Relaxed structures: Pna21 CdP2(100) on Cmc21 Bi2SiO5(100)

1 cell of CdP2(100) on 1 of Bi2SiO5(100), with [001] along [001]; the film is strained by +2.7% and +1.2% in the plane and −1.5% along its normal. The learned potential PET-MAD placed the film on the substrate, for up to three pairs of terminations. DFT then relaxed up to 6 Å on each side of the interface, with the rest of the substrate held and the rest of the film rigid, and the same atoms of each slab alone.

The interface (12 Bi, 8 Cd, 30 O, 16 P and 6 Si atoms), relaxed in r2SCAN+rVV10:
72
Lattice="5.3101 0 0 0 5.467 0 0 0 56" pbc="T T F"
O 4.332 0.545 7.204
O 1.677 4.925 7.204
Bi 2.576 0.997 8.192
Bi 5.229 4.471 8.191
O 0.497 0.622 9.628
O 3.154 4.851 9.631
O 4.14 2.574 10.534
O 1.484 2.9 10.534
Si 0.269 1.761 10.746
Si 2.924 3.71 10.746
O 2.995 4.289 12.25
O 0.339 1.185 12.252
Bi 2.676 1.211 13.265
Bi 0.021 4.256 13.265
O 4.106 0.052 14.548
O 1.451 5.415 14.548
O 1.451 2.681 14.56
O 4.106 2.786 14.56
Bi 0.021 1.523 15.842
Bi 2.676 3.944 15.842
O 3.047 1.783 16.948
O 0.392 3.684 16.948
O 1.522 0.13 18.337
Si 2.939 0.979 18.337
Si 0.284 4.488 18.337
O 4.177 5.337 18.337
O 3.047 1.783 19.727
O 0.392 3.684 19.727
Bi 0.021 1.523 20.832
Bi 2.676 3.944 20.832
O 4.106 0.052 22.127
O 1.451 2.681 22.115
O 4.106 2.786 22.115
O 1.451 5.415 22.127
Bi 2.676 1.211 23.41
Bi 0.021 4.256 23.41
O 2.984 4.427 24.39
O 0.402 0.977 24.586
Si 0.273 1.829 25.94
O 4.164 2.666 25.927
Si 2.921 3.773 25.865
O 1.491 2.95 25.996
O 3.107 4.794 27.088
O 0.359 1.036 27.353
Bi 5.202 4.583 28.101
Bi 2.568 1.142 29.205
O 1.471 4.928 29.588
O 4.229 0.008 29.741
Cd 0.198 4.465 31.432
P 1.946 2.4 31.663
P 3.613 3.323 32.817
P 0.992 0.916 32.898
P 4.628 1.822 34.025
Cd 2.885 5.375 34.326
Cd 0.211 2.654 36.258
P 2.014 4.523 36.564
P 0.989 0.601 37.687
P 3.647 3.633 37.78
P 4.671 5.175 38.906
Cd 2.868 1.581 39.207
Cd 0.21 4.304 41.148
P 2.019 2.438 41.45
P 0.989 0.893 42.568
P 3.642 3.329 42.671
P 4.674 1.784 43.789
Cd 2.865 5.382 44.089
Cd 0.226 2.683 45.995
P 2.022 4.512 46.312
P 0.945 0.586 47.406
P 3.705 3.71 47.545
Cd 3.08 1.464 48.502
P 4.815 5.083 48.818

The strained slab of Pna21 CdP2(100) alone (8 Cd and 16 P atoms), relaxed in r2SCAN+rVV10:
24
Lattice="5.3101 0 0 0 5.467 0 0 0 30.72" pbc="T T F"
P 2.123 2.296 6.689
Cd 0.398 4.156 6.999
P 1.009 0.932 7.975
P 3.561 3.284 8.099
P 4.648 1.759 9.21
Cd 2.844 5.386 9.521
Cd 0.18 2.627 11.443
P 1.984 4.495 11.748
P 0.959 0.574 12.871
P 3.617 3.605 12.964
P 4.641 5.147 14.09
Cd 2.838 1.554 14.391
Cd 0.179 4.277 16.333
P 1.989 2.41 16.634
P 0.959 0.865 17.753
P 3.611 3.301 17.855
P 4.644 1.757 18.973
Cd 2.834 5.355 19.274
Cd 0.196 2.656 21.179
P 1.992 4.485 21.496
P 0.914 0.558 22.59
P 3.675 3.683 22.729
Cd 3.05 1.436 23.686
P 4.785 5.056 24.003
